Relaxed surfaces of Ca32MoTi7N32 (P1)

Miller indices refer to the conventional cell with roughly a = 11.6 Å, b = 11.2 Å, c = 11.2 Å, alpha = 68.4°, beta = 83.7°, gamma = 117.7°. A slab's termination, or an adsorbate's site, needn't be the most stable one. Unless it was free, the lattice is the bulk crystal's, which may come from another functional.

A (1-10) slab (64 Ca, 2 Mo, 64 N and 14 Ti atoms, net moment 1.8 μB), relaxed in r2SCAN with the first 76 atoms held:
144
Lattice="11.2672 0 0 5.3955 10.5143 0 0 0 33.683" pbc="T T F"
Ca 3.075 3.549 11.846
Ca 11.396 8.908 11.763
Ca 8.857 1.027 12.273
Ca 5.857 6.153 12.269
Ca 3.419 0 12.761
N 9.991 3.195 12.784
Ca 11.657 5.163 12.803
N 7.06 8.486 12.797
N 6.627 0.895 12.92
N 3.587 6.256 12.968
Ca 6.064 3.167 13.396
Ca 14.387 8.517 13.373
Ca 11.968 1.909 13.532
Ca 9.07 7.109 13.476
N 7.621 5.089 13.554
N 16.031 10.288 13.588
N 2.047 3.836 14.048
N 10.448 9.007 14.024
Ti 9.139 4.126 14.318
Mo 6.267 9.353 14.279
Ti 11.65 10.441 14.539
Ti 3.258 5.229 14.571
N 2.02 0.204 14.816
N 10.332 5.567 14.838
Ca 3.431 2.236 15.31
N 4.802 4.239 15.29
N 13.186 9.498 15.295
Ca 11.757 7.439 15.386
Ca 9.328 0.887 15.511
Ca 6.389 5.961 15.483
N 5.92 8.299 15.791
N 8.736 3.151 15.927
N 5.387 0.83 16.081
Ca 12.027 4.104 16.073
N 13.729 6.135 16.127
Ca 9.197 9.418 16.083
Ca 6.496 3 16.592
Ca 14.856 8.306 16.584
Ca 1.07 0.603 17.103
Ca 9.4 5.695 17.092
N 10.616 7.908 17.538
N 2.317 2.665 17.579
Ca 3.913 4.603 17.576
Ca 12.284 9.862 17.584
N 10.017 0.356 17.749
N 7.07 5.704 17.767
Ca 9.591 2.696 18.141
Ca 6.65 7.994 18.161
Ca 4.228 1.284 18.266
Ca 12.558 6.526 18.276
N 8.222 9.757 18.329
N 11.153 4.479 18.386
N 5.618 3.156 18.84
N 13.938 8.42 18.842
Ti 12.718 3.534 19.102
Ti 9.783 8.807 19.072
Ti 6.788 4.617 19.347
Ti 15.13 9.852 19.367
N 2.629 4.98 19.621
N 10.963 10.252 19.6
N 8.348 3.666 20.073
N 5.413 8.891 20.085
Ca 6.964 1.611 20.165
Ca 4.019 6.861 20.174
Ca 1.588 0.162 20.297
Ca 9.906 5.474 20.296
N 12.458 2.479 20.702
N 9.538 7.816 20.705
Ca 4.303 3.57 20.793
N 8.899 0.243 20.903
N 5.915 5.45 20.88
Ca 12.624 8.782 20.86
Ca 10.124 2.461 21.344
Ca 7.199 7.616 21.427
Ca 12.981 5.094 21.854
Ca 9.98 10.221 21.85
Ca 5.487 1.997 7.515
Ca 13.836 7.25 7.538
Ca 11.189 0.155 8.015
Ca 8.228 5.404 8.059
N 15.047 8.982 8.297
N 6.688 3.691 8.354
Ca 8.577 2.37 8.553
Ca 5.623 7.618 8.571
Ca 10.882 9.214 8.601
Ca 2.538 3.972 8.656
N 7.007 0.438 8.785
N 3.594 1.908 8.785
N 4.071 5.704 8.805
N 11.946 7.176 8.797
N 9.873 4.407 9.27
N 6.929 9.668 9.291
Ti 13.99 9.998 9.529
Ti 5.631 4.729 9.56
Ti 2.784 0.557 9.867
N 9.857 0.93 9.923
Ti 11.123 5.811 9.866
N 6.887 6.175 9.964
Ca 5.711 1.528 10.522
Ca 11.198 2.786 10.539
Ca 8.281 8.019 10.503
N 12.588 4.753 10.62
Ca 14.015 6.758 10.594
N 9.645 10.033 10.605
N 13.805 9.125 11.242
Ca 5.556 9.966 11.18
N 5.402 3.836 11.278
Ca 8.519 4.684 11.251
N 10.204 6.627 11.412
N 1.901 1.349 11.477
N 5.759 2.103 22.291
N 14.12 7.281 22.295
Ca 7.55 4.049 22.39
N 10.623 4.848 22.402
Ca 15.827 9.267 22.402
N 7.677 10.132 22.45
Ca 1.888 1.927 23.026
Ca 7.803 0.647 23.112
N 3.466 3.888 23.096
Ca 4.804 5.972 23.129
N 11.769 9.215 23.077
Ca 10.36 7.158 23.161
N 9.119 2.537 23.706
N 6.206 7.753 23.72
Mo 4.913 2.887 23.78
Ti 13.228 8.158 23.822
Ti 10.378 3.973 24.091
Ti 7.444 9.227 24.127
N 6.117 4.198 24.379
N 14.493 9.551 24.379
N 4.25 1.601 24.945
N 11.976 3.037 24.851
N 12.326 6.868 24.932
N 9.014 8.284 24.906
Ca 10.368 1.079 25.112
Ca 13.397 4.865 25.102
Ca 10.631 9.932 25.066
Ca 7.442 6.388 25.17
N 9.286 5.024 25.279
N 6.403 10.292 25.326
Ca 4.836 8.564 25.643
Ca 7.841 3.275 25.653
Ca 2.183 1.505 26.106
Ca 10.464 6.707 26.209

A (1-10) slab (64 Ca, 2 Mo, 64 N and 14 Ti atoms, net moment 2.5 μB), relaxed in r2SCAN with the first 75 atoms held:
144
Lattice="11.2672 0 0 5.3955 10.5143 0 0 0 33.7601" pbc="T T F"
Ca 6.496 3 11.833
Ca 14.856 8.306 11.826
Ca 1.07 0.603 12.345
Ca 9.4 5.695 12.333
N 2.317 2.665 12.82
Ca 3.913 4.603 12.818
N 10.616 7.908 12.78
Ca 12.284 9.862 12.825
N 10.017 0.356 12.991
N 7.07 5.704 13.008
Ca 9.591 2.696 13.382
Ca 6.65 7.994 13.403
Ca 4.228 1.284 13.507
Ca 12.558 6.526 13.517
N 11.153 4.479 13.627
N 8.222 9.757 13.57
N 5.618 3.156 14.082
N 13.938 8.42 14.083
Ti 12.718 3.534 14.343
Ti 9.783 8.807 14.313
Ti 6.788 4.617 14.588
Ti 15.13 9.852 14.608
N 10.963 10.252 14.841
N 2.629 4.98 14.862
N 8.348 3.666 15.315
N 5.413 8.891 15.326
Ca 6.964 1.611 15.407
Ca 4.019 6.861 15.416
Ca 1.588 0.162 15.538
Ca 9.906 5.474 15.537
N 12.458 2.479 15.943
N 9.538 7.816 15.946
Ca 4.303 3.57 16.035
N 8.899 0.243 16.144
N 5.915 5.45 16.122
Ca 12.624 8.782 16.102
Ca 10.124 2.461 16.585
Ca 7.199 7.616 16.669
Ca 12.981 5.094 17.095
Ca 9.98 10.221 17.092
N 5.788 2.039 17.619
Ca 7.543 4.067 17.584
N 14.114 7.262 17.606
Ca 15.78 9.23 17.626
N 10.75 4.962 17.743
N 7.711 10.323 17.79
Ca 1.848 2.07 18.196
Ca 10.187 7.234 18.219
Ca 7.798 0.662 18.299
N 3.492 3.841 18.411
Ca 4.824 5.977 18.354
N 11.744 9.157 18.377
N 9.176 2.56 18.847
N 6.17 7.903 18.871
Mo 4.995 2.906 19.102
Ti 13.263 8.194 19.141
Ti 10.378 3.994 19.361
Ti 7.382 9.296 19.394
N 6.143 4.272 19.639
N 14.456 9.634 19.661
N 11.914 3.051 20.118
Ca 7.554 6.303 20.132
N 8.925 8.307 20.113
Ca 10.485 0.992 20.209
Ca 13.452 4.954 20.334
Ca 10.513 10.028 20.306
N 4.648 1.852 20.614
N 12.86 7.219 20.75
Ca 7.925 2.971 20.906
N 9.51 4.897 20.904
Ca 4.883 8.171 20.896
N 6.585 10.202 20.95
Ca 2.316 1.859 21.407
Ca 10.62 7.067 21.414
Ca 13.523 9.763 21.914
Ca 8.959 1.486 7.445
Ca 6.025 6.644 7.547
Ca 8.912 10.118 7.979
Ca 11.687 4.862 8.072
N 10.191 3.078 8.423
N 7.214 8.453 8.35
Ca 12.13 1.879 8.532
Ca 6.047 3.346 8.635
Ca 9.132 7.054 8.61
Ca 14.337 8.631 8.594
N 7.174 1.332 8.818
N 7.546 5.153 8.816
N 4.19 6.644 8.849
N 15.988 10.325 8.88
N 2.077 3.86 9.306
N 10.411 9.108 9.296
Ti 9.115 4.166 9.6
Mo 6.239 9.455 9.583
Ti 3.344 5.259 9.884
Ti 11.699 10.496 9.871
N 2.041 0.35 9.967
N 10.367 5.612 9.983
Ca 9.148 0.999 10.543
Ca 3.455 2.236 10.529
N 4.808 4.188 10.614
Ca 6.248 6.126 10.618
Ca 11.761 7.461 10.561
N 13.161 9.446 10.6
N 5.982 8.554 11.194
N 8.848 3.302 11.29
Ca 12.035 4.163 11.283
Ca 9.175 9.4 11.315
N 5.391 0.792 11.421
N 13.724 6.053 11.444
Ca 5.194 4.583 22.144
N 6.375 6.757 22.185
N 9.316 1.49 22.283
N 2.84 4.252 22.4
Ca 8.063 8.685 22.435
Ca 11.024 3.431 22.452
N 11.14 9.542 22.464
N 6.957 3.342 23.085
Ca 13.785 6.617 23.117
N 15.262 8.572 23.096
Ca 11.271 0.063 23.161
Ca 5.567 1.307 23.205
Ca 8.333 5.341 23.164
N 1.376 1.932 23.745
Ti 8.424 2.301 23.839
N 9.695 7.172 23.76
Ti 5.479 7.518 23.789
Ti 2.643 3.371 24.132
Ti 10.94 8.621 24.156
N 9.667 3.706 24.424
N 6.72 8.911 24.401
N 4.714 6.034 24.748
N 7.538 0.969 24.913
N 4.206 2.387 24.889
N 12.539 7.674 24.899
Ca 2.639 0.465 25.106
Ca 14.026 9.443 25.068
Ca 5.812 4.043 25.176
Ca 10.977 5.746 25.151
N 12.856 4.41 25.342
N 9.888 9.628 25.4
Ca 11.318 2.699 25.635
Ca 8.341 7.928 25.65
Ca 14.121 6.092 26.099
Ca 5.68 0.81 26.228

A (011) slab (64 Ca, 2 Mo, 64 N and 14 Ti atoms, net moment 4 μB), relaxed in r2SCAN with the first 72 atoms held:
144
Lattice="11.6184 0 0 5.1914 10.8663 0 0 0 32.2222" pbc="T T F"
Ca 3.068 5.185 11.921
Ca 5.7 10.633 11.962
Ca 8.621 3.109 12.129
Ca 11.298 8.54 12.13
N 10.228 1.28 12.197
N 12.823 6.701 12.202
N 6.856 4.789 12.517
N 9.4 10.148 12.568
Ca 5.614 6.892 12.705
Ca 3.097 1.596 12.801
Ca 11.02 5.341 13.125
Ca 13.603 10.777 13.119
N 6.699 1.75 13.251
N 9.304 7.209 13.275
N 3.945 3.702 13.506
N 6.606 8.934 13.498
Ti 5.858 3.514 13.609
Mo 8.475 8.872 13.631
N 1.032 1.697 14.022
Ti 10.72 1.787 13.999
Ti 13.344 7.234 13.992
N 3.662 7.207 14.061
N 12.446 8.94 14.289
N 9.865 3.523 14.359
Ca 8.199 5.318 14.541
Ca 10.777 10.836 14.559
Ca 1.961 3.748 14.884
Ca 4.562 9.221 14.906
N 9.764 0.476 15.099
N 12.387 5.927 15.108
N 6.359 4.024 15.414
N 8.916 9.363 15.373
Ca 7.958 2.153 15.466
Ca 4.469 5.554 15.642
Ca 10.65 7.58 15.565
Ca 1.956 0.241 15.721
Ca 10.865 4.528 16.504
Ca 13.337 9.917 16.501
Ca 4.714 2.478 16.615
N 6.376 0.729 16.702
N 8.952 6.051 16.709
Ca 7.345 7.892 16.73
N 2.919 4.171 17.024
N 5.573 9.594 17.014
Ca 10.752 0.883 17.234
Ca 13.378 6.361 17.247
Ca 7.102 4.71 17.608
Ca 9.791 10.148 17.605
N 2.844 1.138 17.828
N 5.462 6.564 17.779
Ti 1.975 2.861 18.143
N 11.661 2.905 18.114
Ti 4.605 8.294 18.138
N 14.299 8.386 18.163
Ti 6.85 1.196 18.501
Ti 9.455 6.549 18.516
N 8.779 1.091 18.571
N 11.368 6.371 18.588
N 5.983 2.918 18.901
N 8.589 8.305 18.852
Ca 4.299 4.732 19.013
Ca 6.912 10.172 19.016
Ca 12.174 8.488 19.344
Ca 9.647 3.116 19.37
N 8.476 5.273 19.629
N 11.068 10.736 19.584
N 2.479 3.384 19.938
N 5.1 8.818 19.938
Ca 4.096 1.552 19.964
Ca 6.691 6.966 20
Ca 14.738 10.264 20.053
Ca 12.219 4.886 20.164
Ca 8.373 2.142 7.62
Ca 12.329 3.646 7.712
Ca 7.121 5.928 7.711
Ca 14.97 8.977 7.658
N 5.069 7.227 7.798
Ca 4.787 0.994 7.895
N 2.475 1.842 7.882
N 13.439 10.799 8.113
N 10.619 5.493 8.153
Ca 9.885 7.71 8.167
Ca 0.727 0.538 8.611
Ca 3.38 5.913 8.647
N 10.592 2.434 8.802
N 13.333 7.86 8.924
N 7.829 4.149 9.078
N 10.456 9.771 9.121
Ti 9.751 4.21 9.207
Ti 12.423 9.585 9.152
N 7.659 7.683 9.387
Ti 5.652 7.839 9.447
Ti 2.874 2.44 9.609
N 2.02 4.216 9.822
N 4.801 9.579 9.803
N 4.743 2.238 9.86
Ca 9.549 0.499 10.032
Ca 12.099 6.032 9.969
Ca 8.399 9.848 10.238
Ca 5.852 4.194 10.337
N 4.676 6.51 10.597
N 1.89 1.109 10.695
Ca 11.796 2.812 11.016
N 10.226 4.673 11.033
Ca 14.5 8.214 10.974
N 12.906 10.05 10.987
Ca 5.859 0.717 11.139
Ca 8.335 6.145 11.08
Ca 6.85 3.94 20.914
Ca 9.519 9.303 20.939
Ca 0.968 1.844 21.119
N 4.998 5.498 21.103
Ca 15.013 7.303 21.088
N 7.688 10.861 21.116
N 13.218 8.982 21.494
N 10.795 3.48 21.565
Ca 6.81 0.386 21.786
Ca 9.478 5.744 21.831
Ca 3.248 4.121 22.099
Ca 5.784 9.483 22.148
N 10.611 0.496 22.312
N 7.992 2.407 22.344
N 13.119 5.88 22.354
Mo 9.835 2.215 22.625
Ti 12.257 7.656 22.645
N 10.275 7.854 22.695
Ti 2.991 0.431 22.922
N 7.441 5.88 22.928
Ti 5.505 5.987 22.901
N 4.903 0.516 23.171
N 4.5 7.653 23.205
N 2.117 2.209 23.31
Ca 14.519 9.537 23.449
Ca 12.056 4.135 23.634
N 4.911 4.494 23.935
Ca 8.046 7.867 24.007
N 7.214 10.067 23.964
Ca 7.357 3.858 24.147
N 10.297 2.681 24.303
N 12.851 8.262 24.296
Ca 0.523 0.965 24.538
Ca 14.495 6.529 24.5
Ca 10.816 9.507 24.459
Ca 4.151 2.48 24.662

A (1-11) slab (64 Ca, 2 Mo, 64 N and 14 Ti atoms, net moment 2 μB), relaxed in r2SCAN with the first 53 atoms held:
144
Lattice="11.8179 0 0 1.1724 15.2282 0 0 0 27.8145" pbc="T T F"
Ti 5.027 2.142 11.741
N 10.249 3.603 11.661
Ca 7.95 4.204 11.833
Ca 3.737 5.235 11.951
Ca 10.531 6.061 11.986
N 4.37 7.745 12.05
N 9.066 0.533 12.157
N 8.376 12.874 12.196
N 1.237 5.724 12.288
Ca 6.807 7.427 12.448
Ca 1.933 8.157 12.385
Ca 9.393 9.249 12.497
Mo 12.355 11.294 12.605
N 7.136 9.857 12.742
N 2.276 10.648 12.771
Ca 4.728 10.082 12.949
Ca 3.191 12.973 13.001
N 5.52 12.401 13.202
N 12.501 13.101 13.177
Ti 7.312 11.728 13.331
Ca 10.174 13.744 13.422
Ca 11.631 0.375 13.511
Ca 5.944 14.801 13.544
N 5.452 2.074 13.662
N 11.259 10.209 13.671
N 9.475 7.25 13.817
N 2.26 0.039 13.896
Ca 7.984 1.736 13.957
Ca 2.932 2.555 13.997
Ca 10.565 3.616 14.13
Ti 1.657 5.654 14.205
N 8.245 4.192 14.31
N 3.481 5.019 14.37
Ca 4.245 7.333 14.527
Ca 5.785 4.362 14.566
N 6.545 6.675 14.733
N 1.789 7.538 14.774
Ti 8.379 6.065 14.892
Ca 11.321 8.105 15.017
Ca 7.054 9.162 15.121
N 10.496 1.463 15.224
Ca 2.197 10.006 15.195
N 7.755 11.621 15.247
N 0.663 4.444 15.327
N 4.601 9.577 15.459
Ca 10.201 11.325 15.595
Ca 5.17 12.112 15.574
Ca 1.076 13.19 15.723
Ti 3.872 15.221 15.832
N 10.499 13.713 15.869
N 5.698 14.58 15.983
Ca 5.321 1.629 16.074
Ca 8.015 13.914 16.149
Ca 2.832 9.365 7.82
Ca 5.175 11.395 7.896
Ca 12.198 12.146 7.912
N 2.877 11.766 8.051
Ti 8.211 13.292 8.054
Ca 10.696 15.04 8.111
N 9.949 12.802 8.37
N 8.229 15.155 8.435
N 12.857 14.212 8.59
N 2.556 0.186 8.685
Ca 4.77 0.333 8.797
Ca 0.514 1.428 8.753
Ca 7.531 2.22 8.84
Ti 2.868 13.723 8.794
N 7.005 12.242 9.095
N 9.77 1.904 9.167
Ca 3.252 3.578 9.245
N 1.011 3.813 9.205
Ca 10.557 4.225 9.169
N 4.798 9.373 9.166
Ca 6.117 5.437 9.404
N 3.883 5.996 9.633
Ca 1.352 6.14 9.645
Ti 9.05 7.352 9.615
N 10.787 6.745 9.741
Ca 11.567 9.036 9.674
N 2.09 8.489 9.947
N 9.157 9.171 10.112
Ti 3.952 7.869 10.15
Ca 6.887 9.868 10.15
Ca 2.673 10.969 10.306
Ca 9.445 11.652 10.305
N 6.132 3.253 10.474
N 7.907 6.304 10.685
N 3.14 13.298 10.703
N 11.909 11.281 10.798
Ca 12.49 13.976 10.838
Ca 5.759 13.119 10.915
Ca 8.433 14.906 10.936
Ti 10.146 1.76 11.079
N 4.93 0.261 11.193
Ca 2.432 0.484 11.181
N 0.11 1.103 11.272
Ca 0.892 3.438 11.461
N 3.261 2.812 11.598
N 7.643 1.011 16.24
Ti 9.432 0.357 16.413
N 2.863 1.876 16.352
Ca 0.51 2.335 16.51
Ca 8.289 3.475 16.584
Ca 3.056 4.287 16.616
N 8.796 5.945 16.774
N 5.836 3.994 16.886
N 1.081 11.115 16.854
Ca 11.221 5.657 17.069
Ca 6.244 6.471 17.12
N 2.78 14.175 17.102
Ca 2.075 7.534 17.314
N 11.555 8.044 17.387
Ti 5.002 9.47 17.374
N 6.837 8.918 17.483
Ca 9.125 8.248 17.63
Ca 7.576 11.209 17.781
N 9.906 10.664 17.928
N 5.008 11.382 17.893
Ti 11.718 9.936 17.991
N 9.833 0.335 18.34
N 4.209 7.95 18.282
Ca 2.752 11.836 18.302
Ca 10.23 13.138 18.329
Ca 5.613 13.671 18.338
N 1.987 5.335 18.447
N 7.933 13.575 18.409
Ca 7.285 0.717 18.734
Ca 3.018 1.763 18.742
Mo 6.149 3.712 18.726
Ca 1.437 15.218 18.74
N 0.738 2.345 18.945
N 7.931 3.211 18.889
N 5.206 2.189 19.144
N 10.93 4.841 19.319
Ca 10.144 2.492 19.386
Ti 0.84 4.203 19.425
N 6.057 5.493 19.456
Ca 8.663 5.523 19.456
Ca 3.809 6.151 19.659
Ca 6.61 8.037 19.704
Ca 11.421 7.392 19.823
N 11.944 9.671 19.792
N 8.937 7.88 19.906
Ca 9.794 10.012 20.293

A (111) slab (64 Ca, 2 Mo, 64 N and 14 Ti atoms, net moment 2 μB), relaxed in r2SCAN with the first 54 atoms held:
144
Lattice="12.6247 0 0 -0.4609 15.2663 0 0 0 26.7287" pbc="T T F"
N 11.029 12.212 11.15
N 1.863 10.447 11.205
Ca 0.887 12.726 11.339
Mo 9.176 12.111 11.516
N 8.549 13.905 11.508
Ca 8.598 1.145 11.609
Ca 10.899 14.822 11.634
N 4.853 11.833 11.797
Ca 5.991 13.947 11.827
N 10.847 1.967 11.928
N 0.633 15.083 11.914
Ca 5.475 3.079 12.004
N 6.645 5.211 12.096
Ca 3.349 0.655 12.177
Ca 0.622 2.323 12.22
N 2.978 3.094 12.311
Ti 2.332 4.954 12.327
Ca 10.614 4.333 12.508
N 9.629 6.622 12.649
N 0.408 4.823 12.726
Ca 12.059 7.101 12.786
Ti 7.704 6.526 13.023
N 7.078 8.397 12.995
Ca 4.587 8.286 13.187
Ca 9.444 9.096 13.154
Ca 6.577 10.875 13.202
N 3.404 6.211 13.329
N 8.979 11.593 13.295
N 11.847 9.469 13.399
N 4.61 14.988 13.458
Ca 3.56 12.815 13.579
Ca 1.507 10.294 13.747
Ca 11.395 11.953 13.795
N 1.078 12.75 13.81
Ti 0.44 14.61 13.785
Ca 8.657 13.973 14.022
N 8.153 0.985 14.063
N 11.139 14.513 14.081
Ca 10.608 1.497 14.272
Ca 5.251 5.176 14.409
Ti 6.207 0.914 14.455
N 5.617 2.776 14.46
Ca 7.962 3.541 14.537
Ca 3.175 2.666 14.613
N 1.91 0.64 14.814
N 10.354 3.866 14.859
N 7.505 6.026 14.886
Ca 2.103 7.178 15.022
N 3.309 9.232 14.965
Ca -0.001 4.703 15.178
Ca 9.909 6.335 15.188
N 12.274 7.098 15.285
Ti 11.674 8.959 15.264
Ca 7.261 8.387 15.466
Ca 5.612 3.795 7.293
N 6.071 1.649 7.68
Ca 10.077 5.051 7.674
N 7.72 4.688 7.849
Ca 9.789 8.754 7.805
N 11.214 6.969 7.945
Ti 7.035 6.449 7.992
Ca 2.811 6.065 8.111
Ca 8.169 2.254 8.257
N 5.165 6.35 8.337
N 1.94 8.152 8.41
Ca 4.291 8.762 8.381
Ti -0.051 8.092 8.646
N 11.853 9.904 8.599
Ca 1.663 10.725 8.578
Ca 11.563 12.223 8.742
N 3.983 11.064 9
N 1.011 13.111 9.036
Ca 3.435 13.62 8.984
N 8.135 7.534 9.062
Ca 8.146 14.433 9.159
Ti 5.672 0.913 9.314
N 9.927 1.012 9.294
Ca 1.317 0.231 9.484
N 5.859 14.252 9.492
Ca 6.059 11.925 9.551
N 3.732 0.765 9.816
N 0.368 2.518 9.87
Ca 2.747 2.986 9.864
N 10.348 4.278 9.944
Ti 11.046 2.407 10.053
Ca 0.141 5.046 10.079
Ca 10.1 6.773 10.228
Ca 7.89 4.398 10.287
N 6.859 2.129 10.404
N 2.538 5.397 10.41
N 12.376 7.601 10.532
N 8.128 11.025 10.456
Ca 6.984 8.816 10.629
Ca 4.845 6.229 10.745
Ca 2.116 7.9 10.776
N 4.491 8.703 10.817
Ti 3.765 10.543 10.83
Ca 12.096 9.897 11.029
N 6.259 10.698 15.515
N 9.74 8.87 15.578
Ca 8.69 11.126 15.794
Ti 4.355 10.556 15.946
N 3.678 12.404 15.934
Ca 6.013 13.213 16.006
Ca 3.317 14.914 16.077
Ca 1.23 12.462 16.188
N 8.427 13.426 16.193
N 1.926 3.811 16.267
N 0.071 10.31 16.272
N 6.059 0.452 16.377
Ca 10.659 14.342 16.442
Ca 0.657 1.559 16.534
Ca 8.467 0.776 16.672
N 10.838 1.495 16.747
Ti 10.192 3.39 16.716
Ca 5.879 2.806 16.906
N 8.235 3.355 16.92
N 4.797 5.045 16.952
Ca 7.25 5.609 17.256
Ca 1.975 9.23 17.276
Mo 2.963 4.887 17.435
N 2.3 6.71 17.425
N 11.457 4.615 17.544
Ca -0.146 6.656 17.636
N 7.043 7.972 17.748
Ca 4.703 7.62 17.793
N 4.125 10.048 17.783
N -0.282 13.47 17.765
Ca 9.197 8.792 18.033
N 9.008 11.181 18.141
Ca 11.39 11.347 18.134
Ti 8.186 13.033 18.109
Ca 6.487 10.392 18.221
N 6.261 12.834 18.307
Ca 3.882 12.437 18.374
N 2.64 14.597 18.355
N 8.48 14.807 18.75
Ca 0.429 3.561 18.837
Ti 0.833 14.576 18.792
N 0.755 1.154 18.933
Ca 6.103 15.031 18.889
Ca 10.862 0.746 19.02
N 2.71 4.02 19.014
Ca 3.056 1.674 19.317
